Relaxed structures: amorphous SiO2/HfO2 with an oxide layer of 75% Sc and 25% W

Each slab has the added oxide between SiO2 below and HfO2 above. Learned potentials melted, quenched and relaxed it. DFT then relaxed only its middle, for up to 12 steps.

A slab (Hf24O111Sc6Si24W2), relaxed in r2SCAN:
167
Lattice="10.5 0 0 0 10.5 0 0 0 29" pbc="T T F"
O 1.498 8.148 5.1
O 4.139 8.991 5.229
O 9.318 9.075 5.201
O 3.448 6.298 5.519
O 6.758 9.815 5.469
Si 2.994 7.885 5.702
Si 0.307 8.926 5.891
O 0.81 10.486 5.994
Si 8.231 9.89 6.128
Si 5.265 9.789 6.155
O 5.073 0.924 6.33
O 8.931 0.849 6.519
O 4.364 3.748 6.56
O 0.397 2.699 6.772
Si 3.603 5.219 6.78
Si 0.012 1.104 6.882
Si 4.455 2.186 7.167
O 2.082 4.79 7.211
O 2.825 8.132 7.31
O 10.45 8.149 7.309
O 2.952 1.601 7.365
O 5.263 8.869 7.533
O 8.076 9.159 7.561
Si 1.056 3.74 7.88
O 4.382 6.175 7.888
O 8.307 6.559 7.98
Si 9.045 8.014 8.138
Si 4.171 7.804 8.169
O 0.596 0.721 8.38
O 5.297 2.321 8.566
Si 2.056 1.378 8.698
O 6.665 4.502 8.681
O 10.365 4.466 8.687
O 1.799 2.926 9.117
Si 7.487 5.793 9.182
Si 5.909 3.393 9.589
O 2.75 0.292 9.714
O 4.063 8.409 9.657
O 9.318 8.359 9.709
O 8.477 0.373 10.069
Si 9.794 4.25 10.148
O 6.646 6.822 10.071
O 8.431 5.079 10.301
O 6.965 2.562 10.47
O 9.582 2.698 10.456
O 4.819 4.109 10.543
Si 3.364 9.545 10.604
Si 8.31 1.768 10.84
Si 8.753 9.445 10.791
O 0.035 4.975 11.364
O 2.327 8.565 11.381
O 7.339 8.942 11.368
Si 6.8 7.427 11.596
O 2.544 4.637 11.847
O 4.254 10.221 11.791
O 3.592 2.218 11.852
Si 3.934 3.799 11.88
O 9.799 9.708 11.995
O 5.39 7.323 12.309
O 8.34 1.575 12.434
Si 1.181 5.125 12.508
O 7.985 6.703 12.527
Si 4.283 1.048 12.758
O 1.17 6.709 12.814
Si 2.006 8.092 12.879
O 5.825 1.454 13.039
Sc 8.78 4.948 13.068
O 4.648 4.181 13.247
Si 10.283 9.825 13.544
Si 7.256 1.934 13.599
O 1.303 9.345 13.556
O 7.361 3.598 13.712
O 0.4 4.31 13.669
O 3.146 7.758 14.008
O 3.533 0.958 14.178
Sc 5.211 7.586 14.237
O 6.887 8.7 14.272
O 10.265 0.696 14.361
O 9.497 8.636 14.37
Sc 5.649 4.472 14.829
O 9.214 5.891 14.754
O 6.677 6.226 14.771
W 8.103 7.492 14.809
O 7.627 1.23 14.982
O 4.225 5.927 15.409
Sc 3.209 2.09 15.734
Sc 0.062 4.529 15.717
O 1.558 5.961 15.831
Sc 9.324 1.361 15.9
W 2.874 7.133 15.905
O 4.888 3.126 16.125
O 1.52 3.102 16.176
O 8.992 3.31 16.198
O 4.662 8.339 16.165
O 1.808 8.593 16.264
O 8.049 7.723 16.583
O 3.276 1.858 17.805
O 3.116 7.102 17.838
O 6.888 1.978 17.964
O 10.231 1.967 17.956
O 6.779 4.539 17.989
O 10.419 4.59 17.976
O 10.227 9.865 17.963
O 3.315 4.39 18.146
O 10.339 7.338 18.096
Hf 4.968 8.641 18.08
O 6.806 9.579 18.105
Hf 5.108 3.185 18.167
O 3.277 9.708 18.183
Hf 1.565 3.195 18.257
Hf 8.529 3.24 18.255
Hf 1.483 8.536 18.32
Hf 8.678 8.561 18.324
O 5.227 6.975 19.216
Hf 6.801 0.618 19.539
Hf 3.304 5.812 19.524
Hf 10.356 5.9 19.531
O 8.341 7.01 19.544
Hf 3.311 0.645 19.571
Hf 10.281 0.684 19.572
Hf 6.78 5.725 19.605
O 1.568 1.794 19.745
O 5.038 1.782 19.677
O 8.542 1.795 19.808
O 1.628 7.033 19.799
O 1.534 4.524 19.986
O 5.063 4.506 20.02
O 8.596 4.508 19.962
O 1.463 9.776 19.998
O 5.054 9.778 20.014
O 8.587 9.768 20.021
O 3.29 0.407 21.672
O 6.809 0.409 21.677
O 10.305 0.414 21.678
O 3.306 5.66 21.676
O 6.788 5.662 21.678
O 10.306 5.664 21.673
O 3.299 3.131 21.859
O 6.794 3.136 21.865
O 10.3 3.141 21.875
O 3.303 8.383 21.867
O 6.806 8.387 21.875
O 10.305 8.387 21.865
Hf 1.552 4.254 22.156
Hf 5.045 4.256 22.16
Hf 8.547 4.252 22.158
Hf 1.553 9.504 22.158
Hf 5.052 9.498 22.157
Hf 8.556 9.505 22.164
Hf 3.297 1.667 23.254
Hf 6.797 1.67 23.256
Hf 10.301 1.668 23.262
Hf 3.302 6.916 23.26
Hf 6.801 6.916 23.262
Hf 10.304 6.92 23.256
O 1.548 0.376 23.634
O 5.047 0.376 23.62
O 8.555 0.378 23.635
O 1.554 5.626 23.628
O 5.047 5.624 23.638
O 8.55 5.626 23.624
O 1.554 2.818 23.684
O 5.044 2.816 23.684
O 8.543 2.817 23.683
O 1.552 8.068 23.686
O 5.051 8.066 23.687
O 8.557 8.066 23.687

A slab (Hf24O111Sc6Si24W2), relaxed in r2SCAN:
167
Lattice="10.5 0 0 0 10.5 0 0 0 29" pbc="T T F"
O 9.98 6.447 5.055
O 8.835 9.25 5.076
O 1.002 4.284 5.401
O 8.344 1.584 5.482
Si 9.176 7.733 5.693
O 3.7 4.014 5.818
O 8.813 4.104 5.796
O 5.351 8.254 5.849
O 4.013 0.08 5.856
O 2.123 1.965 5.922
Si 10.143 5.045 5.895
O 7.734 7.048 5.886
Si 8.335 0.041 6.004
O 6.27 3.27 6.067
Si 2.203 3.553 6.227
Si 7.845 2.907 6.318
O 1.362 9.98 6.28
O 6.756 10.362 6.344
O 5.545 5.747 6.437
Si 2.582 0.539 6.509
Si 5.262 9.753 6.473
Si 5.084 4.227 6.635
Si 6.294 7.138 6.566
O 10.095 8.07 6.99
O 9.394 0.018 7.26
Si 0.196 9.522 7.345
O 10.331 5.324 7.498
O 1.98 3.914 7.815
O 7.871 2.614 7.933
O 2.798 0.661 8.108
O 6.611 7.559 8.114
O 4.989 9.603 8.06
O 4.756 4.007 8.204
Si 0.583 4.335 8.544
O 10.26 2.956 8.717
O 4.297 6.867 8.69
Si 5.295 8.188 8.842
O 0.914 9.46 8.794
Si 8.799 2.513 9.238
Si 4.673 5.337 9.211
Si 2.063 10.45 9.383
O 8.633 1.126 10.106
O 0.675 4.964 10.07
O 6.039 5.52 10.098
O 3.456 4.974 10.194
O 1.486 1.128 10.311
O 8.353 3.684 10.272
O 5.416 8.718 10.342
O 2.937 9.424 10.29
O 4.521 0.825 10.862
O 5.991 2.843 11.106
Si 4.338 9.709 11.064
Si 7.445 3.355 11.562
Si 8.642 0.808 11.748
Si 0.677 4.622 11.671
Si 6.318 5.895 11.674
Si 1.045 1.427 11.841
Si 4.778 2.083 11.845
Si 3.578 4.808 11.781
O 0.729 3.035 11.91
O 7.069 7.26 11.903
O 3.625 3.221 12.058
O 10.184 0.6 12.157
O 2.115 5.38 12.333
O 8.144 2.207 12.444
O 7.259 4.725 12.375
O 4.817 5.668 12.354
O 7.727 10.114 12.354
O 4.474 9.363 12.608
O 10.192 5.358 12.703
O 2.129 0.928 12.891
Sc 8.259 8.148 13.168
O 10.303 8.157 13.163
O 5.072 1.55 13.343
Hf 1.168 7.011 13.696
Sc 5.883 10.193 13.668
O 7.672 6.4 14.41
Sc 3.228 1.127 14.45
Sc 8.99 4.792 14.517
O 4.525 7.126 14.615
O 6.891 8.726 14.57
O 2.892 3.047 15.031
O 8.033 3.306 15.097
O 1.962 8.301 15.086
O 0.377 6.029 15.186
O 4.44 10.176 15.176
W 6.146 7.079 15.316
O 9.213 0.463 15.485
O 0.12 3.214 15.489
Sc 0.188 9.763 15.776
O 1.774 0.817 15.986
O 9.56 8.127 15.961
Hf 3.681 8.689 16.193
Hf 8.963 2.144 16.355
W 1.728 2.982 16.372
O 6.015 5.621 16.406
Si 10.111 6.734 16.455
O 8.986 5.575 16.708
O 5.609 8.138 16.744
O 1.821 4.679 16.947
O 0.283 2.111 17.788
O 7.614 2.113 17.793
O 2.885 2.329 17.781
O 0.448 9.653 17.789
O 3.426 9.818 17.834
O 0.286 6.834 17.982
O 3.543 7.264 17.98
Hf 1.869 0.494 18.283
Hf 5.411 6.177 18.311
O 7.216 7.319 18.392
Hf 2.157 5.76 18.68
Hf 8.532 5.805 18.686
O 3.989 4.836 18.851
O 6.773 4.799 19.019
O 9.178 4.112 19.372
Hf 7.261 2.836 19.553
Hf 0.121 8.526 19.599
Hf 0.12 2.829 19.743
Sc 3.568 3.028 19.684
O 1.603 4.241 19.75
Hf 3.716 8.661 19.688
O 8.913 9.521 19.666
O 5.423 9.696 19.72
Hf 7.123 8.722 19.813
O 1.883 9.625 19.882
O 1.89 1.675 20.084
O 5.404 2.198 20.055
O 1.917 7.111 20.145
O 5.284 7.155 20.128
O 8.919 1.773 20.237
O 9.127 6.989 20.174
O 0.16 3.021 21.801
O 3.658 3.019 21.805
O 7.163 3.024 21.807
O 0.164 8.27 21.814
O 3.673 8.273 21.812
O 7.169 8.275 21.817
O 0.165 0.496 21.996
O 3.664 0.497 22.002
O 7.165 0.5 22.008
O 0.165 5.749 22
O 3.664 5.75 22
O 7.164 5.75 22.007
Hf 1.913 1.615 22.286
Hf 5.413 1.615 22.293
Hf 8.916 1.615 22.29
Hf 1.915 6.865 22.294
Hf 5.416 6.867 22.299
Hf 8.916 6.869 22.3
Hf 0.162 4.279 23.384
Hf 3.661 4.279 23.386
Hf 7.163 4.28 23.391
Hf 0.167 9.533 23.392
Hf 3.666 9.531 23.394
Hf 7.166 9.533 23.398
O 1.913 0.183 23.817
O 5.413 0.182 23.822
O 8.919 0.184 23.819
O 1.911 2.99 23.755
O 5.412 2.99 23.76
O 8.913 2.991 23.758
O 1.913 5.429 23.815
O 5.41 5.429 23.822
O 8.915 5.43 23.82
O 1.918 8.241 23.763
O 5.416 8.243 23.768
O 8.916 8.242 23.771

A slab (Hf24O111Sc6Si24W2), relaxed in r2SCAN:
167
Lattice="10.5 0 0 0 10.5 0 0 0 29" pbc="T T F"
O 6.786 10.088 5.088
O 1.712 0.873 5.216
O 9.535 0.22 5.293
O 4.285 0.281 5.281
O 4.627 8.132 5.347
O 7.779 2.079 5.647
O 3.583 2.873 5.64
O 4.343 5.45 5.595
O 2.183 6.984 5.662
Si 5.308 9.598 5.698
Si 8.001 0.454 5.826
Si 3.167 1.306 5.849
Si 0.483 0.132 6.028
O 9.868 6.897 5.972
Si 3.774 6.914 6.059
O 8.024 4.979 6.239
O 0.832 9.074 6.301
Si 4.42 4.039 6.422
Si 0.841 7.464 6.45
Si 7.532 3.424 6.571
O 5.934 3.531 6.629
Si 8.569 6.41 6.861
O 7.524 7.674 7.103
O 5.565 9.463 7.295
O 7.997 10.326 7.355
O 0.487 0.898 7.474
O 3.092 1.121 7.454
O 3.866 6.94 7.703
O 8.294 2.97 7.922
O 3.903 4.361 7.937
Si 7.041 9.083 7.857
O 1.005 6.893 7.974
Si 1.804 0.98 8.419
O 9.058 6.115 8.372
O 0.135 4.215 8.639
Si 3.947 5.738 8.81
Si 0.077 5.841 8.828
O 2.146 10.046 9.12
Si 9.266 3.411 9.167
O 6.927 8.819 9.447
O 5.334 5.392 9.593
O 1.631 2.015 9.674
O 9.615 1.994 9.868
O 2.814 5.963 9.916
O 8.674 4.469 10.28
O 0.34 6.25 10.387
Si 2.163 9.867 10.719
Si 0.438 1.707 10.808
Si 1.797 6.718 10.899
Si 6.68 8.165 10.922
O 1.945 8.297 10.975
O 8.016 7.193 11.144
Si 5.448 5.54 11.211
O 5.425 7.177 11.23
O 0.851 0.174 11.261
Si 8.291 5.572 11.422
O 3.584 10.284 11.409
O 6.832 5.034 11.866
O 6.178 9.415 11.876
O 4.313 4.792 12.037
O 0.112 2.472 12.159
O 2.14 6.342 12.46
Si 4.699 9.8 12.522
O 9.384 5.441 12.632
O 4.009 8.428 13.145
O 7.333 2.317 13.542
Si 2.742 7.493 13.498
Sc 9.27 2.169 13.618
O 4.918 0.434 13.658
Sc 3.366 4.549 13.658
O 2.248 2.817 13.866
O 1.492 8.439 13.933
Si 9.445 5.272 14.232
O 3.275 6.422 14.63
Hf 5.875 1.95 14.676
O 7.91 5.772 14.692
O 1.791 0.485 14.821
O 9.754 3.765 14.754
O 4.666 3.666 14.855
O 9.335 0.719 14.965
O 10.48 6.101 15.166
Si 1.684 9.414 15.21
W 2.182 2.237 15.54
O 3.131 8.952 15.819
O 1.911 4.003 16.141
O 6.232 0.531 16.215
O 3.781 1.708 16.207
O 7.74 7.907 16.348
W 7.471 6.178 16.431
Sc 3.998 7.15 16.393
O 0.58 9.217 16.385
O 6.55 2.944 16.488
O 5.687 5.774 16.453
Hf 9.761 0.407 16.763
O 0.843 1.73 16.829
Sc 4.486 10.191 16.769
Hf 0.197 4.991 16.857
Sc 4.914 3.812 17.02
O 8.68 4.929 16.997
O 5.301 8.404 17.082
Hf 6.89 1.486 17.929
O 8.865 2.07 17.907
O 0.151 6.735 17.875
O 2.838 7.022 18.007
O 8.217 10.07 18.054
O 2.899 10.086 18.268
O 2.753 2.954 18.366
Hf 1.241 8.387 18.443
O 7.662 6.683 18.473
Hf 6.809 8.567 18.484
O 0.316 10.234 18.582
O 5.608 10.428 18.711
Sc 1.675 1.34 18.832
O 5.496 2.62 18.79
O 4.71 5.041 18.8
O 10.345 4.515 18.97
Hf 9.314 6.302 19.604
Hf 9.246 2.989 19.804
Hf 3.916 3.301 19.834
Hf 3.818 6.535 19.757
O 5.184 8.088 19.762
O 10.337 8.166 19.89
Hf 4.059 9.873 19.903
Hf 9.296 10.142 19.927
O 0.137 1.615 20.131
O 7.937 1.308 20.248
O 2.603 8.355 20.247
O 3.107 1.282 20.335
O 7.852 8.642 20.277
O 8.189 4.752 20.358
O 2.743 4.921 20.412
O 3.929 3.098 21.971
O 9.18 3.094 21.967
O 3.929 6.596 21.97
O 9.178 6.593 21.968
O 3.929 10.095 21.97
O 9.178 10.092 21.968
O 1.4 3.094 22.166
O 6.651 3.093 22.165
O 1.401 6.595 22.165
O 6.65 6.593 22.163
O 1.401 10.096 22.165
O 6.65 10.094 22.163
Hf 7.763 1.343 22.45
Hf 7.764 4.843 22.45
Hf 2.513 1.345 22.454
Hf 2.514 4.847 22.454
Hf 2.515 8.346 22.453
Hf 7.763 8.344 22.45
Hf 5.178 3.094 23.555
Hf 10.426 3.093 23.554
Hf 5.177 6.593 23.554
Hf 10.426 6.593 23.553
Hf 5.177 10.093 23.555
Hf 10.427 10.092 23.554
O 3.88 1.347 23.928
O 9.129 1.346 23.925
O 9.129 4.845 23.926
O 3.88 4.85 23.93
O 3.88 8.346 23.929
O 9.129 8.344 23.925
O 1.071 1.343 23.978
O 6.322 1.343 23.976
O 1.07 4.844 23.976
O 6.322 4.843 23.976
O 1.071 8.344 23.977
O 6.323 8.343 23.974

A slab (Hf24O111Sc6Si24W2), relaxed in r2SCAN:
167
Lattice="10.5 0 0 0 10.5 0 0 0 29" pbc="T T F"
O 10.209 9.089 5.173
O 5.078 9.391 5.238
O 7.659 10.104 5.164
O 9.969 1.146 5.261
O 5.818 1.536 5.278
O 4.571 6.675 5.355
O 2.568 8.235 5.374
O 1.618 2.688 5.524
Si 6.171 0 5.74
O 4.926 4.071 5.725
Si 9.177 10.267 5.694
O 2.42 5.132 5.765
Si 4.148 8.184 5.828
O 7.561 3.459 5.913
Si 1.2 8.951 5.888
O 1.77 10.483 5.9
Si 0.911 1.338 6.03
Si 6.017 2.934 6.118
Si 4.015 5.354 6.143
Si 1.333 4.062 6.359
O 10.188 4.301 6.365
Si 8.727 3.839 7.003
O 0.701 8.116 7.192
O 9.097 10.41 7.334
O 6.209 0.022 7.37
O 4.386 8.223 7.451
O 0.667 1.459 7.63
O 5.759 2.565 7.689
O 4.184 5.686 7.752
O 1.819 3.884 7.88
O 8.077 5.046 7.864
O 8.884 2.545 7.976
Si 9.695 1.157 8.22
Si 5.887 1.155 8.479
Si 4.749 7.035 8.511
O 6.361 6.863 8.721
Si 0.97 7.788 8.727
O 1.426 6.268 8.85
Si 7.351 5.636 9.191
Si 1.48 4.708 9.292
O 2.128 8.733 9.331
O 4.667 0.64 9.399
O 10.097 8.344 9.443
O 7.019 1.567 9.608
O 9.974 0.584 9.693
O 6.549 4.331 9.939
O 4.12 7.279 9.96
O 0.089 4.589 10.148
O 2.685 4.344 10.291
O 8.418 6.061 10.301
Si 9.89 9.629 10.44
Si 3.019 8.276 10.607
O 6.004 9.048 10.689
Si 4.934 10.28 10.759
W 6.328 2.76 10.889
O 8.422 9.756 11.069
Si 9.67 5.49 11.215
O 3.553 9.68 11.238
O 4.557 2.869 11.298
O 0.428 9.407 11.649
Si 3.295 3.947 11.73
O 5.973 0.641 11.756
O 2.251 7.498 11.752
Si 7.034 9.697 11.805
O 10.347 6.809 11.854
O 7.38 2.867 12.201
O 9.187 4.58 12.424
Si 0.826 7.99 12.399
O 4.058 5.06 12.538
O 2.202 3.205 12.67
O 7.113 9.139 13.264
O 0.947 8.253 13.939
O 3.234 1.296 13.991
Si 2.258 2.569 14.187
Hf 8.387 4.25 14.232
O 4.189 9.35 14.271
Sc 4.585 4.762 14.43
O 6.331 3.784 14.455
Sc 5.837 8.402 14.585
O 5.324 6.545 14.736
O 0.851 2.14 14.777
O 8.013 6.072 14.78
O 8.63 2.306 14.94
Si 3.961 0.257 15.002
O 2.967 3.622 15.246
O 10.347 4.747 15.272
O 5.326 0.903 15.544
Sc 1.374 8.773 15.776
O 10.32 10.12 15.8
Sc 6.803 2.172 15.909
O 1.94 6.688 15.991
Hf 10.06 1.52 16.114
Hf 6.654 5.962 16.224
O 2.879 10.348 16.198
O 10.098 7.546 16.29
O 6.859 8.053 16.324
Sc 8.65 8.998 16.431
O 7.731 4.125 16.506
W 0.39 5.919 16.477
O 7.95 0.408 16.609
O 4.826 4.885 16.608
Hf 3.305 3.997 17.403
O 1.086 1.812 17.742
O 1.536 5.011 17.829
O 3.782 2.134 17.852
O 9.168 2.25 18.032
O 9.676 5.647 17.988
O 1.345 9.268 17.986
O 6.601 2.239 18.093
Hf 2.56 0.431 18.154
O 6.839 5.737 18.275
O 8.911 9.179 18.421
Hf 7.943 4.017 18.513
Hf 8.006 0.579 18.647
O 4.236 4.151 19.23
O 4.219 7.361 19.21
O 4.171 0.214 19.351
Hf 5.146 2.179 19.493
Hf 0.145 2.208 19.596
Hf 0.403 5.407 19.619
Hf 0.136 9.243 19.563
Hf 5.395 5.876 19.657
Sc 5.227 8.958 19.771
O 9.462 3.951 19.878
O 1.463 0.428 20.021
O 6.58 0.388 20.026
O 9.481 0.558 19.966
O 0.864 7.365 20.018
O 1.484 3.766 20.121
O 6.625 3.808 20.107
O 6.593 7.484 20.208
O 0.172 2.134 21.743
O 5.423 2.136 21.747
O 0.177 5.637 21.746
O 5.425 5.634 21.746
O 0.175 9.138 21.746
O 5.425 9.137 21.748
O 2.7 2.136 21.945
O 7.951 2.135 21.943
O 2.704 5.634 21.944
O 7.953 5.635 21.941
O 2.703 9.136 21.944
O 7.952 9.135 21.95
Hf 1.59 0.384 22.229
Hf 6.84 0.385 22.233
Hf 1.59 3.885 22.23
Hf 6.839 3.885 22.23
Hf 1.592 7.385 22.23
Hf 6.841 7.385 22.232
Hf 4.175 2.135 23.334
Hf 9.427 2.134 23.331
Hf 4.178 5.633 23.333
Hf 9.426 5.634 23.331
Hf 4.177 9.135 23.333
Hf 9.43 9.134 23.334
O 0.225 0.386 23.703
O 5.473 0.387 23.705
O 0.222 3.884 23.701
O 5.473 3.884 23.703
O 0.224 7.386 23.702
O 5.474 7.383 23.704
O 3.032 0.385 23.756
O 8.284 0.387 23.758
O 3.031 3.885 23.759
O 8.281 3.885 23.754
O 3.033 7.386 23.755
O 8.283 7.382 23.758

A slab (Hf24O111Sc6Si24W2), relaxed in r2SCAN:
167
Lattice="10.5 0 0 0 10.5 0 0 0 30" pbc="T T F"
O 7.376 3.233 5.407
O 6.539 0.26 5.815
Si 7.037 1.801 6.192
O 9.09 5.178 6.307
Si 7.638 4.477 6.447
O 6.461 5.6 6.361
O 8.537 1.467 6.72
O 4.227 7.091 6.82
O 10.352 9.984 6.776
O 5.668 2.308 6.931
O 6.605 8.215 6.879
O 0.634 2.072 7
O 10.481 7.232 7.035
Si 6.073 9.755 7.031
Si 5.798 6.813 7.19
O 4.453 9.65 7.168
Si 9.944 0.983 7.306
O 2.06 8.692 7.302
O 3.15 3.108 7.397
O 0.946 4.693 7.408
Si 10.15 5.696 7.432
Si 3.575 8.362 7.638
Si 0.469 8.68 7.552
Si 1.544 3.213 7.738
O 7.687 3.846 7.945
Si 4.573 2.698 8.057
O 6.627 10.364 8.447
O 5.784 6.479 8.797
O 9.738 0.863 8.907
O 9.519 5.755 8.925
O 4.537 1.378 9.013
O 5.279 3.87 8.972
O 0.088 8.867 9.134
O 3.736 7.984 9.227
O 1.504 2.949 9.325
Si 6.876 3.673 9.33
Si 5.978 0.838 9.579
O 6.975 2.128 9.732
Si 10.327 10.254 9.919
Si 4.892 7.168 9.973
O 1.301 0.378 10.321
O 7.59 4.615 10.412
Si 8.877 5.628 10.417
Si 1.433 1.978 10.634
O 5.94 8.1 10.754
O 6.342 0.17 11.024
O 9.116 10.015 10.953
O 4.179 6.259 11.098
O 8.293 6.971 11.114
O 10.046 5.064 11.371
O 0.037 2.162 11.48
O 2.733 2.383 11.523
Si 7.762 10.36 11.79
Si 6.998 7.599 11.871
O 8.247 1.179 12.647
Si 4.611 5.96 12.644
O 7.465 8.973 12.63
Si 9.707 1.889 12.838
Si 2.965 3.404 12.783
O 1.628 4.325 12.798
O 4.288 4.364 12.759
O 6.181 6.481 12.768
Si 0.058 4.755 12.864
O 0.813 9.451 12.856
O 9.662 3.444 13.447
O 3.749 6.724 13.784
O 10.352 5.915 13.932
O 10.442 1.167 14.09
O 3.16 2.481 14.079
W 0.874 9.694 14.537
O 4.748 0.533 15.022
O 1.829 8.102 14.996
O 2.152 0.341 15.216
Si 3.444 1.385 15.223
Si 3.319 7.331 15.248
O 9.796 9.355 15.338
Sc 10.265 2.861 15.526
O 1.455 3.946 15.612
Sc 0.739 5.925 15.687
O 8.05 2.969 15.803
O 4.367 8.276 15.923
O 7.274 9.323 16.046
O 7.668 5.949 16.108
O 2.838 6.096 16.239
Sc 8.529 7.821 16.265
Sc 8.306 0.514 16.405
Sc 5.406 9.903 16.486
O 3.406 2.121 16.697
O 9.868 4.514 16.701
O 10.163 1.391 16.804
O 10.269 7.125 16.824
W 8.018 4.375 16.957
O 6.601 1.076 17.085
Hf 2.683 4.002 17.151
O 6.517 4.555 18.018
O 4.086 4.797 18.393
O 8.291 7.964 18.36
O 1.667 2.742 18.478
O 8.499 2.808 18.484
O 1.522 5.281 18.496
O 4.647 10.224 18.467
O 8.624 0.186 18.557
O 1.518 0.173 18.715
O 8.655 5.44 18.693
O 5.053 7.468 18.662
O 1.622 7.859 18.653
Hf 10.365 1.408 18.833
Sc 10.366 6.733 18.82
O 5.032 2.318 18.902
Hf 3.276 1.318 18.996
Hf 6.87 1.533 19.008
Hf 6.853 6.64 18.982
Hf 3.195 6.66 18.965
Hf 4.973 3.937 20.122
Hf 8.523 9.288 20.102
Hf 1.501 4.058 20.201
Hf 8.597 4.057 20.203
Hf 4.995 9.143 20.162
Hf 1.494 9.233 20.157
O 10.302 2.873 20.283
O 10.189 8.171 20.261
O 6.818 8.121 20.408
O 6.726 0.144 20.504
O 3.202 2.855 20.458
O 6.856 2.973 20.478
O 3.288 8.109 20.458
O 3.302 0.132 20.634
O 10.22 0.176 20.581
O 10.332 5.404 20.621
O 3.215 5.452 20.633
O 6.668 5.461 20.584
O 1.509 4.273 22.277
O 5.003 4.274 22.276
O 8.506 4.279 22.271
O 1.503 9.525 22.274
O 5.012 9.526 22.272
O 8.502 9.527 22.274
O 1.505 1.549 22.474
O 5.008 1.55 22.468
O 8.506 1.554 22.459
O 1.508 6.799 22.47
O 5.006 6.801 22.466
O 8.505 6.802 22.467
Hf 3.255 0.437 22.757
Hf 6.758 0.434 22.756
Hf 10.253 0.437 22.758
Hf 3.256 5.684 22.762
Hf 6.755 5.686 22.757
Hf 10.255 5.688 22.757
Hf 1.506 3.022 23.861
Hf 5.008 3.019 23.859
Hf 8.506 3.021 23.853
Hf 1.506 8.271 23.857
Hf 5.007 8.271 23.857
Hf 8.505 8.271 23.858
O 3.255 4.312 24.235
O 6.754 4.311 24.227
O 10.254 4.314 24.229
O 3.256 9.564 24.226
O 6.755 9.563 24.233
O 10.251 9.564 24.23
O 3.257 1.871 24.285
O 6.76 1.87 24.282
O 10.251 1.873 24.284
O 3.257 7.123 24.285
O 6.754 7.12 24.284
O 10.255 7.122 24.283
